Relaxed point defects in LiInMg2Te4 (I-42m)

Each is one defect in a periodic cell, named by the atoms that it adds and removes. Nearby atoms may have rearranged, and its site needn't be the most stable one. Unless it was free, the lattice is the bulk crystal's, which may come from another functional.

Te in place of one Mg atom (In6Li6Mg11Te25, charge +2), relaxed in r2SCAN+rVV10:
48
Lattice="3.2294 -9.6881 -6.3462 3.2294 9.6881 -6.3462 9.6881 -3.2294 6.3462" pbc="T T T"
Mg 6.427 -3.236 -9.524
Te 6.448 3.216 -9.528
Mg 9.752 -0.06 -9.438
Te 4.808 -4.836 -7.933
Te 8.091 -1.667 -7.933
Te 4.732 1.514 -7.805
In 6.562 -6.361 -6.429
Li 3.313 -3.186 -6.401
Li 9.698 -3.239 -6.352
In 12.843 -0.093 -6.432
In 6.562 -0.082 -6.258
Li 9.728 3.149 -6.302
In 6.347 6.534 -6.237
Te 4.946 -8.191 -4.886
Te 14.557 -4.836 -4.783
Te 4.799 -1.625 -4.754
Te 11.256 -1.628 -4.757
Te 8.123 -4.814 -4.744
Te 8.099 1.65 -4.743
Te 4.805 4.799 -4.736
Mg 12.855 -3.308 -3.257
Mg 9.737 -6.465 -3.185
Mg 6.506 -3.175 -3.233
Mg 3.228 0.041 -3.174
Mg 9.68 6.432 -3.175
Mg 9.67 -0.001 -3.149
Mg 6.469 3.235 -3.141
Mg 12.835 3.294 -3.103
Te 11.33 -11.324 -1.615
Te 8.064 -8.024 -1.59
Te 11.329 -4.869 -1.551
Te 1.6 -1.567 -1.587
Te 8.036 -1.6 -1.562
Te 4.883 1.577 -1.57
Te 11.31 1.59 -1.581
Te 8.054 4.871 -1.569
Te 4.923 -4.767 -1.456
In 9.688 -3.22 -0.001
Li 6.472 0.006 0.005
Li 12.862 0.075 0.029
In 9.674 3.223 -0.006
Li 12.83 6.42 -0.05
Te 11.214 -7.94 1.455
Te 8.039 -4.864 1.547
Te 4.88 -1.589 1.571
Te 11.336 -1.593 1.555
Te 8.059 1.585 1.569
Mg 9.696 -0.003 3.134

Mg in place of one Te atom (In6Li6Mg13Te23, charge +2), relaxed in r2SCAN+rVV10:
48
Lattice="3.2294 -9.6881 -6.3462 3.2294 9.6881 -6.3462 9.6881 -3.2294 6.3462" pbc="T T T"
Mg 6.48 -3.209 -9.451
Mg 10.014 -0.24 -9.01
Mg 6.28 3.56 -9.043
Te 4.89 -4.83 -7.889
Te 8.073 -1.638 -7.778
Te 4.881 1.601 -7.836
Li 3.338 -3.163 -6.451
Li 3.306 3.315 -6.315
Mg 3.842 -9.068 -6.196
In 5.954 -6.94 -6.159
Li 9.546 -3.409 -6.176
In 12.977 -0.04 -6.208
In 6.526 0.052 -6.151
Li 9.762 3.288 -6.189
In 6.481 6.566 -6.2
Te 7.784 -5.112 -4.769
Te 14.806 -4.597 -4.82
Te 4.837 -1.637 -4.73
Te 11.286 -1.639 -4.707
Te 4.889 4.896 -4.685
Te 8.148 1.727 -4.636
Mg 9.659 -6.38 -3.211
Mg 6.533 -3.224 -3.199
Mg 12.979 -3.197 -3.156
Mg 3.381 0.134 -3.196
Mg 9.774 0.083 -3.089
Mg 6.499 3.312 -3.024
Te 11.425 -11.268 -1.578
Te 11.352 -4.846 -1.614
Te 8.124 -1.578 -1.592
Te 1.657 -1.479 -1.563
Te 11.462 1.768 -1.569
Te 4.843 1.708 -1.515
Te 8.19 5.028 -1.533
Li 11.638 5.165 -1.482
Te 8.202 -7.983 -1.415
Te 4.964 -4.71 -1.401
Li 6.57 0.151 -0.142
In 9.808 -3.142 -0.019
In 9.76 3.32 0.066
Te 11.554 -8.093 1.543
Te 11.399 -1.514 1.58
Te 4.878 -1.314 1.551
Te 8.113 1.702 1.567
Te 8.184 -4.742 1.687
Mg 9.889 -6.482 3.036
Mg 6.419 -3.05 3.041
Mg 9.802 0.141 3.132

Mg in place of one Te atom (In6Li6Mg13Te23, charge -2), relaxed in r2SCAN+rVV10:
48
Lattice="3.2294 -9.6881 -6.3462 3.2294 9.6881 -6.3462 9.6881 -3.2294 6.3462" pbc="T T T"
Mg 6.587 2.514 -9.693
Mg 6.675 -3.147 -9.586
Te 4.97 -4.645 -8.006
Te 8.146 -1.473 -7.857
Te 4.796 1.593 -7.711
Li 9.793 -3.152 -6.354
Li 3.293 -3.32 -6.299
In 6.17 -6.787 -6.227
In 6.429 -0.084 -6.155
Li 3.392 3.452 -6.213
Li 9.746 3.281 -6.1
Mg 3.929 -9.008 -5.735
Te 8.188 -4.885 -4.987
Te 5.124 5.087 -4.877
Te 14.677 -4.63 -4.792
Te 4.809 -1.749 -4.572
Te 11.352 -1.603 -4.64
Te 8.123 1.603 -4.639
Mg 9.59 -6.39 -3.163
Mg 6.535 -3.562 -3.221
Mg 6.502 3.396 -3.201
Mg 6.055 -9.103 -3.09
Mg 3.275 0.113 -3.118
Mg 12.953 -3.232 -3.03
Mg 9.693 -0.017 -3.027
Te 5.19 -5.65 -1.978
Te 4.991 1.692 -1.674
Te 7.983 -1.714 -1.553
Te 8.267 4.995 -1.589
Te 11.316 -4.912 -1.491
Te 1.463 -1.251 -1.451
Te 11.361 1.705 -1.514
Te 11.542 -11.196 -1.39
Te 8.06 -7.939 -1.397
Li 11.527 5.369 -1.334
In 3.809 -3.093 -0.454
Li 6.359 0.018 -0.014
In 9.737 -9.567 0.119
In 9.733 -3.178 0.063
In 9.67 3.253 0.201
Te 11.386 -1.483 1.562
Te 7.99 1.563 1.657
Te 11.513 -8.173 1.814
Te 8.063 -4.662 1.81
Te 4.649 -1.116 1.812
Mg 9.863 -6.408 3.244
Mg 6.366 -2.737 3.177
Mg 9.832 0.16 3.215

Mg in place of one Te atom (In6Li6Mg13Te23, charge -4), relaxed in r2SCAN+rVV10:
48
Lattice="3.2294 -9.6881 -6.3462 3.2294 9.6881 -6.3462 9.6881 -3.2294 6.3462" pbc="T T T"
Li 6.591 0.286 -11.973
Mg 9.818 -0.601 -9.58
Mg 6.543 -3.322 -9.538
Mg 5.875 3.098 -9.51
Te 4.858 -4.842 -7.947
Te 8.394 -2.101 -7.939
Te 4.204 1.925 -7.789
In 6.376 -0.04 -6.798
Li 3.346 -3.199 -6.319
Li 9.588 3.074 -6.35
In 6.376 -6.6 -6.151
Li 9.981 -3.222 -6.199
Te 8.274 -4.689 -4.876
Te 11.397 -1.477 -4.871
Te 4.902 4.853 -4.874
Te 8.076 1.576 -4.731
Te 14.531 -4.787 -4.573
Te 4.788 -1.636 -4.635
Mg 5.285 -7.591 -3.773
Mg 9.603 -6.451 -3.285
Mg 6.497 -3.305 -3.292
Mg 6.493 3.262 -3.255
Mg 9.763 0.03 -3.23
Mg 12.794 -3.132 -3.147
Mg 3.215 -0.014 -3.079
Te 7.661 -8.005 -1.988
Te 4.982 -5.292 -1.951
Te 11.28 -4.938 -1.594
Te 8.095 -1.624 -1.643
Te 4.896 1.675 -1.638
Te 8.037 4.982 -1.632
Te 11.6 -11.57 -1.479
Te 11.41 1.575 -1.542
Te 1.284 -1.231 -1.424
In 3.19 -3.292 -0.528
In 9.761 -9.557 -0.393
Li 6.516 0.081 -0.103
In 9.726 3.32 -0.073
In 9.666 -3.273 -0.02
Li 12.689 0.184 0.328
Te 5.037 -1.731 1.314
Te 7.998 -4.964 1.5
Te 11.29 -7.881 1.553
Te 11.241 -1.646 1.631
Te 8.077 1.588 1.599
Mg 6.554 -3.21 3.143
Mg 9.709 -6.349 3.253
Mg 9.665 -0.014 3.253

Mg in place of one Te atom (In6Li6Mg13Te23, charge +3, atomic moments summing to 0.4 μB), relaxed in r2SCAN+rVV10:
48
Lattice="3.2294 -9.6881 -6.3462 3.2294 9.6881 -6.3462 9.6881 -3.2294 6.3462" pbc="T T T"
Mg 6.506 -3.158 -9.497
Mg 10.053 -0.332 -8.855
Mg 6.245 3.592 -8.923
Te 4.8 -4.764 -7.985
Te 4.868 1.578 -7.806
Te 8.047 -1.696 -7.709
In 6.289 -6.575 -6.455
Li 3.298 -3.142 -6.42
Mg 3.676 -9.219 -6.287
Li 3.301 3.316 -6.322
In 12.998 -0.02 -6.156
Li 9.754 3.28 -6.163
In 6.493 6.587 -6.162
Li 9.609 -3.369 -6.134
In 6.513 0.043 -6.128
Te 14.774 -4.593 -4.834
Te 7.858 -5.042 -4.696
Te 4.817 -1.651 -4.729
Te 11.299 -1.621 -4.679
Te 4.883 4.897 -4.69
Te 8.151 1.71 -4.628
Mg 9.688 -6.445 -3.169
Mg 6.485 -3.183 -3.156
Mg 3.312 0.101 -3.249
Mg 12.972 -3.194 -3.142
Mg 9.776 0.086 -3.07
Mg 6.539 3.348 -3.064
Te 11.397 -11.268 -1.585
Te 11.349 -4.856 -1.616
Te 8.119 -1.572 -1.584
Te 1.657 -1.494 -1.566
Te 4.901 1.628 -1.596
Te 11.468 1.775 -1.57
Li 11.577 5.087 -1.582
Te 8.182 5.042 -1.527
Te 8.201 -7.984 -1.367
Te 4.977 -4.693 -1.348
Li 6.586 0.107 -0.094
In 9.791 -3.162 -0.037
In 9.748 3.307 0.047
Te 11.39 -1.518 1.542
Te 11.615 -8.117 1.576
Te 4.846 -1.271 1.595
Te 8.109 1.696 1.55
Te 8.187 -4.754 1.688
Mg 9.898 -6.509 3.009
Mg 6.398 -3.065 3.004
Mg 9.76 0.074 3.076

Mg in place of one Te atom (In6Li6Mg13Te23, charge -1, atomic moments summing to 0.5 μB), relaxed in r2SCAN+rVV10:
48
Lattice="3.2294 -9.6881 -6.3462 3.2294 9.6881 -6.3462 9.6881 -3.2294 6.3462" pbc="T T T"
Mg 6.62 2.657 -9.641
Mg 6.656 -3.167 -9.55
Te 4.944 -4.679 -7.979
Te 8.137 -1.463 -7.87
Te 4.816 1.601 -7.767
In 6.123 -6.834 -6.295
Li 3.281 -3.297 -6.31
Li 9.714 -3.191 -6.337
In 6.435 -0.049 -6.169
In 12.96 0.09 -6.204
Li 3.394 3.428 -6.239
Li 9.758 3.272 -6.072
Mg 3.948 -8.992 -5.883
Te 8.065 -4.984 -4.987
Te 14.706 -4.633 -4.785
Te 5.086 5.046 -4.831
Te 11.32 -1.622 -4.654
Te 4.819 -1.734 -4.616
Te 8.113 1.614 -4.623
Mg 9.605 -6.383 -3.174
Mg 6.522 -3.521 -3.221
Mg 3.279 0.097 -3.157
Mg 6.49 3.375 -3.161
Mg 12.945 -3.231 -3.053
Mg 6.165 -9.118 -3.014
Mg 9.688 -0.02 -3.032
Te 5.124 -5.499 -1.856
Te 4.957 1.664 -1.65
Te 7.987 -1.712 -1.557
Te 8.239 4.996 -1.564
Te 11.313 -4.899 -1.507
Te 1.53 -1.315 -1.459
Te 11.371 1.703 -1.524
Te 11.531 -11.196 -1.416
Te 8.106 -7.914 -1.371
Li 11.576 5.365 -1.361
In 3.76 -3.132 -0.294
Li 6.406 0.034 -0.012
In 9.728 -3.18 0.061
In 9.71 3.278 0.145
Te 11.391 -1.489 1.549
Te 8.042 1.628 1.623
Te 11.521 -8.165 1.786
Te 8.073 -4.665 1.827
Te 4.696 -1.1 1.813
Mg 9.865 -6.427 3.224
Mg 6.358 -2.776 3.183
Mg 9.83 0.154 3.182

Mg in place of one Te atom (In6Li6Mg13Te23, charge -5, atomic moments summing to 0.4 μB), relaxed in r2SCAN+rVV10:
48
Lattice="3.2294 -9.6881 -6.3462 3.2294 9.6881 -6.3462 9.6881 -3.2294 6.3462" pbc="T T T"
Li 6.534 0.331 -12.031
Mg 9.724 -0.643 -9.686
Mg 6.546 -3.363 -9.554
Mg 5.867 2.959 -9.577
Te 8.399 -2.182 -7.951
Te 4.839 -4.843 -7.943
Te 4.132 1.893 -7.791
In 6.521 0.084 -6.891
Li 9.642 3.053 -6.443
Li 3.357 -3.178 -6.291
Li 9.974 -3.233 -6.177
In 6.342 -6.669 -6.149
Te 8.263 -4.74 -4.875
Te 11.391 -1.45 -4.875
Te 4.926 4.885 -4.922
Te 4.875 -1.567 -4.712
Te 8.151 1.647 -4.689
Te 14.517 -4.775 -4.556
Mg 5.224 -7.752 -3.829
Mg 9.549 -6.513 -3.263
Mg 6.432 -3.371 -3.322
Mg 6.481 3.302 -3.276
Mg 9.764 0.027 -3.204
Mg 12.727 -3.147 -3.14
Mg 3.22 -0.045 -3.101
Te 4.978 -5.439 -2.071
Te 7.685 -8.167 -2.005
Te 8.075 -1.664 -1.67
Te 4.905 1.67 -1.675
Te 11.235 -4.976 -1.579
Te 8.057 4.971 -1.603
Te 11.375 1.606 -1.494
Te 11.472 -11.411 -1.422
Te 1.287 -1.171 -1.409
In 3.37 -3.227 -0.582
In 9.771 -9.334 -0.243
Li 6.535 0.086 -0.128
In 9.636 -3.286 -0.005
In 9.723 3.342 -0.023
Li 12.699 0.182 0.343
Te 5.161 -1.683 1.401
Te 7.988 -4.975 1.521
Te 11.209 -1.648 1.638
Te 8.078 1.601 1.582
Te 11.369 -7.784 1.725
Mg 6.581 -3.184 3.199
Mg 9.706 -6.29 3.338
Mg 9.642 -0.007 3.263

One Li vacancy (In12Li11Mg24Te48, charge -1), relaxed in r2SCAN+rVV10:
95
Lattice="-9.6881 -9.6881 -6.3462 9.6881 -9.6881 -6.3462 6.4587 -6.4587 12.6924" pbc="T T T"
Te 1.505 -17.875 -11.217
Mg 0.043 -16.193 -9.581
Te -1.635 -17.737 -7.95
Te 1.636 -14.565 -7.946
In 0.002 -19.372 -6.376
Li 3.237 -16.143 -6.351
In 0.004 -12.929 -6.363
In 6.505 -12.869 -6.3
Li 3.243 -9.685 -6.345
Te 8.186 -11.193 -4.87
Te 4.824 -21.025 -4.753
Te 1.634 -17.741 -4.772
Te -1.636 -14.552 -4.767
Te 4.834 -14.545 -4.772
Te -4.838 -11.286 -4.772
Te 1.631 -11.287 -4.771
Te -1.639 -8.088 -4.76
Te 4.84 -8.087 -4.769
Mg 3.222 -19.383 -3.173
Mg -0.002 -16.151 -3.173
Mg 6.456 -16.141 -3.17
Mg -3.245 -12.911 -3.184
Mg 3.235 -12.923 -3.176
Mg 9.647 -12.869 -3.229
Mg -0.005 -9.692 -3.172
Mg 6.51 -9.724 -3.234
Mg -6.503 -9.648 -3.232
Mg 3.248 -6.462 -3.181
Mg -3.23 -6.439 -3.159
Te 4.859 -17.781 -1.575
Te 1.589 -14.509 -1.577
Te 8.061 -14.5 -1.589
Te -1.599 -11.329 -1.577
Te 4.879 -11.32 -1.601
Te 11.324 -11.323 -1.603
Te -4.874 -8.062 -1.594
Te 1.593 -8.051 -1.586
Te -1.596 -4.851 -1.574
Te 4.856 -4.858 -1.573
Te 4.956 -24.33 -1.474
In 3.183 -3.184 -0.05
In 3.278 -22.648 -0.046
Li 6.464 -19.384 0.003
In 3.216 -16.152 0.013
In 9.7 -16.129 0.001
Li -0.012 -12.924 0.017
Li 6.457 -12.917 -0.004
Li 12.91 -12.909 -0.011
In -3.245 -9.693 0.002
In 3.237 -9.693 -0.016
Li 6.461 -6.463 -0.016
Li -0.002 -6.449 0.001
Te 4.864 -20.981 1.576
Te 1.58 -17.776 1.601
Te 8.064 -17.774 1.581
Te -1.6 -14.514 1.601
Te 4.857 -14.507 1.585
Te 11.342 -14.511 1.595
Te 1.601 -11.319 1.581
Te 8.059 -11.318 1.573
Te -1.598 -8.058 1.581
Te 4.861 -8.053 1.577
Te 1.594 -4.848 1.576
Mg 3.229 -19.396 3.165
Mg 9.71 -19.371 3.18
Mg -0.053 -16.187 3.233
Mg 6.46 -16.145 3.174
Mg 12.967 -16.107 3.233
Mg -3.272 -12.965 3.231
Mg 3.214 -12.925 3.192
Mg 9.698 -12.909 3.173
Mg -0.009 -9.697 3.185
Mg 6.459 -9.687 3.17
Mg 3.218 -6.444 3.161
Te 4.818 -17.743 4.762
Te 11.295 -17.741 4.771
Te 1.617 -14.55 4.77
Te 8.092 -14.543 4.769
Te -1.633 -11.297 4.768
Te 4.821 -11.278 4.768
Te 11.288 -11.287 4.776
Te 1.639 -8.091 4.765
Te 8.089 -8.092 4.771
Te 4.825 -4.828 4.767
Li 3.216 -16.144 6.346
In -0.046 -12.961 6.397
In 6.463 -12.903 6.362
Li 3.229 -9.683 6.362
Li 9.691 -9.69 6.351
In 6.452 -6.459 6.372
Te 1.629 -11.291 7.922
Te 8.092 -11.268 7.947
Te 4.821 -8.098 7.95
Mg 6.5 -9.639 9.584
Te 7.959 -7.958 11.222
